Relaxed structures from a DFT study of SiCl4 adsorbed on fluorinated anatase TiO2(101), with 5.2 terminal F and 5.2 bridging F per nm²

They can include metastable forms and reference structures, such as a clean host or a free molecule. Learned potentials proposed many of the starting structures, and made any amorphous part.

A slab (Cl4F24O84SiTi48), relaxed in r2SCAN+rVV10 with the first 42 atoms held:
161
Lattice="11.3252 0 0 0 10.2475 0 0 0 36" pbc="T T F"
F 3.767 3.546 5.002
F 7.538 3.544 5.002
F 11.314 3.545 5
F 1.879 8.669 5.002
F 5.65 8.667 5.001
F 9.429 8.669 5.001
F 3.764 1.224 6.089
F 7.542 1.224 6.09
F 11.317 1.224 6.089
F 1.877 6.347 6.089
F 5.652 6.347 6.089
F 9.429 6.348 6.089
Ti 3.766 3.128 6.697
Ti 7.542 3.128 6.697
Ti 11.317 3.127 6.695
Ti 1.878 8.25 6.697
Ti 5.652 8.25 6.696
Ti 9.428 8.251 6.696
O 1.878 3.411 6.979
O 5.653 3.412 6.982
O 9.428 3.411 6.98
O 3.765 8.535 6.982
O 7.541 8.535 6.98
O 11.316 8.536 6.98
O 3.765 4.921 7.495
O 7.541 4.921 7.494
O 11.316 4.92 7.494
O 1.878 10.044 7.495
O 5.653 10.044 7.493
O 9.428 10.045 7.494
Ti 3.766 0.142 7.724
Ti 7.541 0.141 7.724
Ti 11.317 0.142 7.724
Ti 1.879 5.265 7.725
Ti 5.654 5.265 7.725
Ti 9.43 5.266 7.725
O 3.767 1.957 8.402
O 7.542 1.957 8.403
O 11.316 1.958 8.403
O 1.879 7.081 8.402
O 5.655 7.081 8.403
O 9.43 7.081 8.403
O 1.878 4.925 9.568
O 5.653 4.925 9.567
O 9.429 4.925 9.568
O 3.766 10.049 9.567
O 7.54 10.048 9.567
O 11.316 10.049 9.567
Ti 3.766 1.676 10.264
Ti 7.541 1.676 10.264
Ti 11.316 1.676 10.264
Ti 1.878 6.8 10.265
Ti 5.654 6.8 10.265
Ti 9.429 6.799 10.265
O 1.878 2.019 10.468
O 5.654 2.019 10.468
O 9.429 2.019 10.469
O 3.766 7.143 10.467
O 7.541 7.143 10.468
O 11.316 7.143 10.469
O 3.766 3.509 11.024
O 7.541 3.509 11.024
O 11.316 3.509 11.025
O 1.878 8.633 11.024
O 5.653 8.633 11.024
O 9.429 8.633 11.024
Ti 1.878 3.855 11.222
Ti 5.654 3.855 11.221
Ti 9.429 3.854 11.222
Ti 3.766 8.978 11.22
Ti 7.541 8.978 11.22
Ti 11.316 8.979 11.221
O 3.765 0.588 11.906
O 7.542 0.588 11.906
O 11.316 0.589 11.907
O 1.878 5.712 11.907
O 5.653 5.713 11.906
O 9.429 5.712 11.907
O 1.878 3.555 13.095
O 5.653 3.556 13.093
O 9.429 3.555 13.095
O 3.765 8.678 13.093
O 7.541 8.678 13.093
O 11.316 8.679 13.095
Ti 3.765 0.286 13.773
Ti 7.542 0.286 13.773
Ti 11.316 0.286 13.774
Ti 1.878 5.41 13.775
Ti 5.653 5.41 13.774
Ti 9.428 5.409 13.775
O 1.877 0.634 13.977
O 5.653 0.633 13.976
O 9.429 0.635 13.976
O 3.765 5.758 13.977
O 7.541 5.757 13.976
O 11.316 5.757 13.978
O 3.765 2.121 14.535
O 7.541 2.121 14.536
O 11.316 2.122 14.539
O 1.878 7.245 14.537
O 5.653 7.246 14.537
O 9.429 7.245 14.537
Ti 5.653 2.458 14.745
Ti 9.428 2.459 14.75
Ti 3.765 7.583 14.747
Ti 7.541 7.582 14.747
Ti 11.316 7.583 14.749
Ti 1.878 2.459 14.75
O 1.879 4.347 15.432
O 5.652 4.346 15.429
O 9.426 4.347 15.431
O 3.762 9.47 15.427
O 7.545 9.47 15.427
O 11.315 9.47 15.43
O 1.879 2.19 16.611
O 5.652 2.187 16.603
O 9.428 2.191 16.611
O 3.765 7.314 16.609
O 7.541 7.314 16.608
O 11.315 7.314 16.609
Ti 1.877 4.032 17.262
Ti 5.652 4.031 17.26
Ti 9.426 4.033 17.262
Ti 3.763 9.158 17.259
Ti 7.541 9.157 17.258
Ti 11.314 9.157 17.262
O 3.765 4.362 17.519
O 7.539 4.364 17.515
O 11.315 4.364 17.514
O 1.877 9.489 17.513
O 5.653 9.491 17.498
O 9.428 9.488 17.514
O 3.764 0.755 18.031
O 7.541 0.755 18.028
O 11.315 0.755 18.031
O 1.878 5.878 18.031
O 5.652 5.877 18.029
O 9.427 5.878 18.03
Ti 1.878 1.032 18.332
Ti 5.653 1.03 18.32
Ti 9.427 1.034 18.329
Ti 3.765 6.16 18.325
Ti 7.538 6.159 18.325
Ti 11.315 6.157 18.327
F 1.871 2.936 18.912
F 5.656 2.928 18.898
F 9.425 2.938 18.911
F 3.77 8.067 18.905
F 7.534 8.065 18.905
F 11.317 8.061 18.908
F 1.873 0.603 20.023
F 5.656 0.568 20.006
F 9.428 0.611 20.022
F 7.542 5.747 20.021
F 11.314 5.732 20.02
F 3.763 5.755 20.022
Cl 3.977 2.871 21.651
Cl 7.301 2.867 21.699
Si 5.624 2.475 22.765
Cl 5.613 0.536 23.328
Cl 5.598 3.657 24.404

A slab (Cl4F24O84SiTi48), relaxed in r2SCAN+rVV10 with the first 42 atoms held:
161
Lattice="11.3252 0 0 0 10.2475 0 0 0 36" pbc="T T F"
F 3.767 3.546 5.002
F 7.538 3.544 5.002
F 11.314 3.545 5
F 1.879 8.669 5.002
F 5.65 8.667 5.001
F 9.429 8.669 5.001
F 3.764 1.224 6.089
F 7.542 1.224 6.09
F 11.317 1.224 6.089
F 1.877 6.347 6.089
F 5.652 6.347 6.089
F 9.429 6.348 6.089
Ti 3.766 3.128 6.697
Ti 7.542 3.128 6.697
Ti 11.317 3.127 6.695
Ti 1.878 8.25 6.697
Ti 5.652 8.25 6.696
Ti 9.428 8.251 6.696
O 1.878 3.411 6.979
O 5.653 3.412 6.982
O 9.428 3.411 6.98
O 3.765 8.535 6.982
O 7.541 8.535 6.98
O 11.316 8.536 6.98
O 3.765 4.921 7.495
O 7.541 4.921 7.494
O 11.316 4.92 7.494
O 1.878 10.044 7.495
O 5.653 10.044 7.493
O 9.428 10.045 7.494
Ti 3.766 0.142 7.724
Ti 7.541 0.141 7.724
Ti 11.317 0.142 7.724
Ti 1.879 5.265 7.725
Ti 5.654 5.265 7.725
Ti 9.43 5.266 7.725
O 3.767 1.957 8.402
O 7.542 1.957 8.403
O 11.316 1.958 8.403
O 1.879 7.081 8.402
O 5.655 7.081 8.403
O 9.43 7.081 8.403
O 1.877 4.924 9.567
O 5.653 4.924 9.568
O 9.428 4.924 9.567
O 3.766 10.049 9.567
O 7.54 10.048 9.567
O 11.315 10.049 9.567
Ti 3.765 1.676 10.264
Ti 7.54 1.676 10.264
Ti 11.315 1.676 10.264
Ti 1.878 6.799 10.265
Ti 5.653 6.8 10.265
Ti 9.428 6.799 10.265
O 1.878 2.019 10.467
O 5.653 2.019 10.468
O 9.428 2.019 10.468
O 3.765 7.142 10.468
O 7.541 7.142 10.469
O 11.316 7.142 10.468
O 3.765 3.508 11.025
O 7.54 3.509 11.024
O 11.315 3.508 11.025
O 1.878 8.633 11.023
O 5.653 8.633 11.023
O 9.428 8.632 11.024
Ti 1.877 3.854 11.222
Ti 5.653 3.855 11.22
Ti 9.428 3.854 11.222
Ti 3.765 8.978 11.219
Ti 7.541 8.978 11.221
Ti 11.316 8.979 11.22
O 3.764 0.588 11.906
O 7.54 0.588 11.906
O 11.315 0.588 11.906
O 1.878 5.712 11.907
O 5.652 5.712 11.906
O 9.428 5.711 11.907
O 1.875 3.555 13.095
O 5.653 3.555 13.094
O 9.427 3.554 13.095
O 3.765 8.677 13.092
O 7.538 8.678 13.093
O 11.316 8.678 13.094
Ti 3.763 0.285 13.773
Ti 7.539 0.285 13.774
Ti 11.314 0.285 13.774
Ti 1.877 5.409 13.774
Ti 5.652 5.41 13.774
Ti 9.427 5.408 13.774
O 1.876 0.633 13.977
O 5.652 0.631 13.976
O 9.427 0.634 13.976
O 3.764 5.757 13.976
O 7.539 5.755 13.976
O 11.315 5.755 13.978
O 3.763 2.121 14.532
O 7.539 2.12 14.537
O 11.314 2.121 14.538
O 1.876 7.244 14.537
O 5.652 7.244 14.537
O 9.427 7.244 14.534
Ti 1.876 2.457 14.749
Ti 5.651 2.457 14.744
Ti 9.426 2.458 14.749
Ti 3.764 7.582 14.745
Ti 7.54 7.581 14.747
Ti 11.314 7.582 14.747
O 1.88 4.345 15.432
O 5.649 4.346 15.43
O 9.427 4.345 15.43
O 3.76 9.468 15.426
O 7.545 9.468 15.428
O 11.31 9.468 15.429
O 1.878 2.188 16.609
O 5.646 2.187 16.603
O 9.427 2.189 16.61
O 3.764 7.313 16.608
O 7.541 7.311 16.607
O 11.313 7.312 16.608
Ti 1.876 4.028 17.262
Ti 5.651 4.029 17.26
Ti 9.426 4.031 17.262
Ti 3.762 9.158 17.258
Ti 7.54 9.154 17.259
Ti 11.311 9.155 17.26
O 3.764 4.357 17.524
O 7.538 4.364 17.51
O 11.314 4.362 17.512
O 1.874 9.488 17.508
O 5.651 9.49 17.494
O 9.426 9.485 17.517
O 3.761 0.753 18.031
O 7.54 0.751 18.028
O 11.311 0.753 18.028
O 1.877 5.876 18.026
O 5.65 5.875 18.028
O 9.427 5.876 18.032
Ti 1.874 1.028 18.331
Ti 5.651 1.03 18.317
Ti 9.424 1.033 18.328
Ti 3.764 6.159 18.322
Ti 7.537 6.155 18.325
Ti 11.315 6.155 18.325
F 1.862 2.931 18.911
F 5.672 2.924 18.901
F 9.421 2.937 18.91
F 3.767 8.068 18.903
F 7.528 8.059 18.905
F 11.317 8.059 18.907
F 1.863 0.587 20.019
F 5.646 0.565 20.002
F 9.426 0.614 20.023
F 7.539 5.732 20.019
F 11.319 5.731 20.018
F 3.76 5.763 20.021
Cl 3.747 2.884 21.57
Cl 7.032 2.743 21.986
Si 5.236 2.293 22.81
Cl 5.096 0.306 23.141
Cl 5.053 3.275 24.568

A slab (Cl4F24O84SiTi48), relaxed in r2SCAN+rVV10 with the first 42 atoms held:
161
Lattice="11.3252 0 0 0 10.2475 0 0 0 36" pbc="T T F"
F 3.767 3.546 5.002
F 7.538 3.544 5.002
F 11.314 3.545 5
F 1.879 8.669 5.002
F 5.65 8.667 5.001
F 9.429 8.669 5.001
F 3.764 1.224 6.089
F 7.542 1.224 6.09
F 11.317 1.224 6.089
F 1.877 6.347 6.089
F 5.652 6.347 6.089
F 9.429 6.348 6.089
Ti 3.766 3.128 6.697
Ti 7.542 3.128 6.697
Ti 11.317 3.127 6.695
Ti 1.878 8.25 6.697
Ti 5.652 8.25 6.696
Ti 9.428 8.251 6.696
O 1.878 3.411 6.979
O 5.653 3.412 6.982
O 9.428 3.411 6.98
O 3.765 8.535 6.982
O 7.541 8.535 6.98
O 11.316 8.536 6.98
O 3.765 4.921 7.495
O 7.541 4.921 7.494
O 11.316 4.92 7.494
O 1.878 10.044 7.495
O 5.653 10.044 7.493
O 9.428 10.045 7.494
Ti 3.766 0.142 7.724
Ti 7.541 0.141 7.724
Ti 11.317 0.142 7.724
Ti 1.879 5.265 7.725
Ti 5.654 5.265 7.725
Ti 9.43 5.266 7.725
O 3.767 1.957 8.402
O 7.542 1.957 8.403
O 11.316 1.958 8.403
O 1.879 7.081 8.402
O 5.655 7.081 8.403
O 9.43 7.081 8.403
O 1.878 4.925 9.568
O 5.653 4.925 9.568
O 9.429 4.925 9.568
O 3.766 10.049 9.567
O 7.54 10.048 9.567
O 11.316 10.049 9.567
Ti 3.766 1.676 10.265
Ti 7.541 1.676 10.264
Ti 11.316 1.676 10.264
Ti 1.878 6.8 10.265
Ti 5.654 6.8 10.265
Ti 9.429 6.8 10.265
O 1.879 2.019 10.468
O 5.654 2.019 10.468
O 9.429 2.019 10.469
O 3.766 7.143 10.468
O 7.541 7.143 10.468
O 11.316 7.143 10.469
O 3.766 3.509 11.024
O 7.541 3.509 11.024
O 11.316 3.509 11.025
O 1.879 8.632 11.025
O 5.654 8.632 11.025
O 9.429 8.633 11.025
Ti 1.879 3.855 11.222
Ti 5.654 3.854 11.222
Ti 9.429 3.854 11.222
Ti 3.766 8.979 11.221
Ti 7.541 8.979 11.221
Ti 11.316 8.979 11.222
O 3.765 0.589 11.907
O 7.542 0.588 11.906
O 11.317 0.589 11.907
O 1.879 5.712 11.907
O 5.654 5.712 11.907
O 9.429 5.712 11.907
O 1.879 3.554 13.095
O 5.653 3.555 13.094
O 9.429 3.555 13.095
O 3.766 8.68 13.094
O 7.541 8.678 13.094
O 11.316 8.679 13.095
Ti 3.766 0.287 13.775
Ti 7.542 0.286 13.774
Ti 11.317 0.286 13.775
Ti 1.878 5.409 13.775
Ti 5.654 5.41 13.774
Ti 9.428 5.41 13.775
O 1.879 0.635 13.978
O 5.653 0.633 13.976
O 9.429 0.634 13.976
O 3.766 5.757 13.977
O 7.541 5.759 13.976
O 11.316 5.757 13.977
O 3.766 2.122 14.539
O 7.542 2.121 14.537
O 11.317 2.122 14.539
O 1.878 7.245 14.534
O 5.653 7.245 14.538
O 9.429 7.245 14.538
Ti 1.878 2.46 14.75
Ti 5.654 2.458 14.748
Ti 9.429 2.458 14.749
Ti 3.765 7.583 14.746
Ti 7.541 7.583 14.748
Ti 11.316 7.582 14.749
O 1.876 4.347 15.431
O 5.657 4.345 15.428
O 9.427 4.345 15.43
O 3.765 9.47 15.43
O 7.542 9.471 15.429
O 11.319 9.47 15.431
O 1.878 2.191 16.612
O 5.654 2.188 16.608
O 9.429 2.189 16.609
O 3.758 7.313 16.606
O 7.542 7.316 16.608
O 11.321 7.312 16.61
Ti 1.877 4.032 17.264
Ti 5.654 4.032 17.26
Ti 9.428 4.033 17.261
Ti 3.767 9.156 17.262
Ti 7.542 9.158 17.261
Ti 11.316 9.154 17.261
O 3.765 4.367 17.504
O 7.541 4.36 17.515
O 11.316 4.366 17.512
O 1.879 9.483 17.523
O 5.654 9.491 17.509
O 9.429 9.489 17.511
O 3.765 0.753 18.032
O 7.542 0.755 18.033
O 11.318 0.753 18.03
O 1.877 5.876 18.049
O 5.656 5.879 18.016
O 9.426 5.879 18.023
Ti 1.878 1.033 18.328
Ti 5.654 1.034 18.327
Ti 9.43 1.033 18.327
Ti 3.768 6.158 18.318
Ti 7.54 6.158 18.324
Ti 11.314 6.155 18.333
F 1.881 2.939 18.91
F 5.647 2.938 18.907
F 9.433 2.937 18.908
F 3.79 8.057 18.904
F 7.541 8.062 18.906
F 11.302 8.057 18.91
F 1.873 0.618 20.024
F 5.652 0.609 20.02
F 9.434 0.609 20.02
F 3.803 5.715 20.008
F 7.535 5.738 20.018
F 11.278 5.715 20.02
Cl 1.866 7.971 21.59
Cl 2.01 4.795 22.533
Si 2.611 6.677 22.962
Cl 4.63 6.781 22.957
Cl 1.918 7.197 24.788
